Relaxed structures: I4/mmm Ca4Sb2O(001) on Aea2 Si2CN4(100)

3 cells of Ca4Sb2O(001) on 2 of Si2CN4(100), with [010] along [001]; the film is strained by +3.3% and −0.7% in the plane and −0.5% along its normal. The learned potential PET-MAD placed the film on the substrate, for up to three pairs of terminations. DFT then relaxed up to 6 Å on each side of the interface, with the rest of the substrate held and the rest of the film rigid, and the same atoms of each slab alone.

The interface (14 C, 36 Ca, 56 N, 9 O, 18 Sb and 28 Si atoms), relaxed in r2SCAN+rVV10:
161
Lattice="4.8351 0 0 0 13.9368 0 0 0 56" pbc="T T F"
N 4.102 2.68 7.564
N 1.685 9.649 7.564
N 1.886 0.836 7.989
C 4.548 6.603 8.02
N 4.304 7.804 7.989
C 2.13 13.571 8.02
Si 2.612 2.332 8.058
N 4.683 5.425 8.051
Si 0.195 9.3 8.058
N 2.265 12.393 8.051
Si 4.814 3.79 8.58
Si 2.396 10.758 8.58
N 1.663 3.497 8.856
N 4.08 10.465 8.856
N 4.098 3.741 10.195
N 1.68 10.709 10.195
Si 2.419 4.102 10.315
Si 0.001 11.07 10.315
N 2.147 5.763 10.498
N 4.565 12.732 10.498
C 2.201 6.93 10.797
C 4.618 13.898 10.797
N 4.607 1.131 11.083
N 2.189 8.1 11.083
Si 0.004 2.788 11.423
Si 2.422 9.756 11.423
N 1.672 3.189 11.582
N 4.089 10.158 11.582
N 4.098 3.167 12.934
N 1.681 10.136 12.934
Si 2.423 2.816 13.088
Si 0.005 9.784 13.088
N 2.144 1.196 13.472
N 4.561 8.164 13.472
C 2.175 0 13.614
C 4.593 6.968 13.614
N 4.561 5.772 13.755
N 2.144 12.741 13.755
Si 0.005 4.153 14.139
Si 2.423 11.121 14.139
N 1.681 3.801 14.294
N 4.098 10.769 14.294
N 4.098 3.801 15.657
N 1.681 10.769 15.657
Si 2.423 4.153 15.811
Si 0.005 11.121 15.811
N 2.144 5.772 16.196
N 4.561 12.741 16.196
C 4.593 0 16.337
C 2.175 6.968 16.337
N 4.561 1.196 16.478
N 2.144 8.164 16.478
Si 0.005 2.816 16.863
Si 2.423 9.784 16.863
N 1.681 3.167 17.017
N 4.098 10.136 17.017
N 4.098 3.167 18.38
N 1.681 10.136 18.38
Si 2.423 2.816 18.535
Si 0.005 9.784 18.535
N 2.144 1.196 18.919
N 4.561 8.164 18.919
C 2.175 0 19.06
C 4.593 6.968 19.06
N 4.561 5.772 19.201
N 2.144 12.741 19.201
Si 0.005 4.153 19.586
Si 2.423 11.121 19.586
N 1.681 3.801 19.741
N 4.098 10.769 19.741
N 4.162 3.799 21.119
N 1.614 10.757 21.086
Si 2.484 4.189 21.233
Si 4.782 11.143 21.265
N 2.222 5.832 21.608
N 4.563 12.799 21.578
C 4.64 0.032 21.839
C 2.149 7.008 21.879
N 4.657 1.206 22.127
N 2.024 8.175 22.169
Si 0.144 2.855 22.341
N 1.836 3.153 22.439
Si 2.281 9.851 22.378
N 3.956 10.211 22.471
N 1.442 10.401 23.835
N 4.318 3.341 23.86
Si 2.616 3.12 23.998
Si 4.629 9.955 24.044
N 2.393 13.061 24.125
C 2.393 0.309 24.33
N 4.528 8.227 24.315
C 4.564 7.074 24.616
N 2.403 1.491 24.677
Si 2.29 11.49 24.894
Si 0.339 4.303 25.027
N 1.997 4.312 24.97
N 4.502 5.902 24.993
N 3.766 10.774 25.225
Ca 2.843 5.601 26.739
Ca 3.079 0.969 27.059
Ca 3.405 9.912 27.292
Sb 1.105 12.329 27.289
Sb 0.357 3.304 27.514
Sb 0.878 7.829 27.721
O 3.163 0.863 29.599
Ca 0.751 0.867 29.689
Ca 3.23 12.445 29.727
Ca 3.116 3.249 29.828
Ca 0.73 5.545 29.842
Ca 0.853 10.107 29.842
Ca 3.22 7.775 29.864
O 3.281 10.161 29.889
O 3.15 5.487 30.108
Sb 0.777 3.18 32.024
Sb 0.777 7.826 32.024
Sb 0.777 12.472 32.024
Ca 3.195 0.858 32.437
Ca 3.195 5.503 32.437
Ca 3.195 10.149 32.437
Ca 0.777 3.181 35.199
Ca 0.777 7.826 35.199
Ca 0.777 12.472 35.199
Sb 3.195 0.858 35.612
Sb 3.195 5.503 35.612
Sb 3.195 10.149 35.612
Ca 0.777 0.858 37.862
O 0.778 3.18 37.862
Ca 3.195 3.18 37.863
Ca 0.777 5.503 37.862
O 0.778 7.826 37.862
Ca 3.195 7.826 37.863
Ca 0.777 10.149 37.862
O 0.778 12.472 37.862
Ca 3.195 12.472 37.863
Sb 3.195 0.858 40.113
Sb 3.195 5.503 40.113
Sb 3.195 10.149 40.113
Ca 0.777 3.181 40.526
Ca 0.777 7.826 40.526
Ca 0.777 12.472 40.526
Ca 3.195 0.858 43.288
Ca 3.195 5.503 43.288
Ca 3.195 10.149 43.288
Sb 0.778 3.18 43.701
Sb 0.778 7.826 43.701
Sb 0.778 12.472 43.701
Ca 3.197 3.179 45.942
Ca 3.197 7.825 45.942
Ca 3.197 12.47 45.942
Ca 0.779 0.855 45.954
O 3.194 0.856 46.005
Ca 0.779 5.5 45.954
O 3.194 5.501 46.005
Ca 0.779 10.146 45.954
O 3.194 10.147 46.005
Sb 0.773 3.181 48.216
Sb 0.773 7.827 48.216
Sb 0.773 12.473 48.216
Ca 3.195 0.857 48.445
Ca 3.195 5.503 48.445
Ca 3.195 10.148 48.445

The strained slab of I4/mmm Ca4Sb2O(001) alone (36 Ca, 9 O and 18 Sb atoms), relaxed in r2SCAN+rVV10:
63
Lattice="4.8351 0 0 0 13.9368 0 0 0 34.56" pbc="T T F"
Ca 3.212 0.878 6.688
Ca 3.214 5.523 6.686
Ca 3.211 10.169 6.688
Sb 0.793 3.201 6.919
Sb 0.792 7.847 6.921
Sb 0.791 12.492 6.921
O 3.212 0.877 9.128
O 3.216 5.522 9.128
O 3.213 10.168 9.132
Ca 0.796 0.877 9.186
Ca 3.212 3.2 9.198
Ca 0.793 5.522 9.187
Ca 3.213 7.845 9.198
Ca 0.794 10.169 9.187
Ca 3.213 12.49 9.2
Sb 0.796 3.202 11.452
Sb 0.796 7.847 11.452
Sb 0.796 12.493 11.452
Ca 3.213 0.879 11.865
Ca 3.213 5.525 11.865
Ca 3.213 10.17 11.865
Ca 0.795 3.202 14.627
Ca 0.795 7.848 14.627
Ca 0.795 12.493 14.627
Sb 3.214 0.879 15.04
Sb 3.214 5.524 15.04
Sb 3.214 10.17 15.04
Ca 0.795 0.879 17.29
O 0.796 3.202 17.291
Ca 3.213 3.202 17.291
Ca 0.795 5.524 17.29
O 0.796 7.847 17.291
Ca 3.213 7.847 17.291
Ca 0.795 10.17 17.29
O 0.796 12.493 17.291
Ca 3.213 12.493 17.291
Sb 3.213 0.879 19.541
Sb 3.213 5.524 19.541
Sb 3.213 10.17 19.541
Ca 0.795 3.202 19.954
Ca 0.795 7.847 19.954
Ca 0.795 12.493 19.954
Ca 3.213 0.879 22.716
Ca 3.213 5.525 22.716
Ca 3.213 10.17 22.716
Sb 0.796 3.202 23.129
Sb 0.796 7.847 23.129
Sb 0.796 12.493 23.129
Ca 0.798 0.876 25.383
O 3.212 0.877 25.433
Ca 3.216 3.2 25.37
Ca 0.798 5.521 25.383
O 3.212 5.523 25.433
Ca 3.216 7.846 25.37
Ca 0.798 10.167 25.383
O 3.212 10.168 25.433
Ca 3.216 12.491 25.37
Sb 0.791 3.203 27.644
Sb 0.791 7.848 27.644
Sb 0.791 12.494 27.644
Ca 3.214 0.878 27.873
Ca 3.214 5.524 27.873
Ca 3.214 10.169 27.873
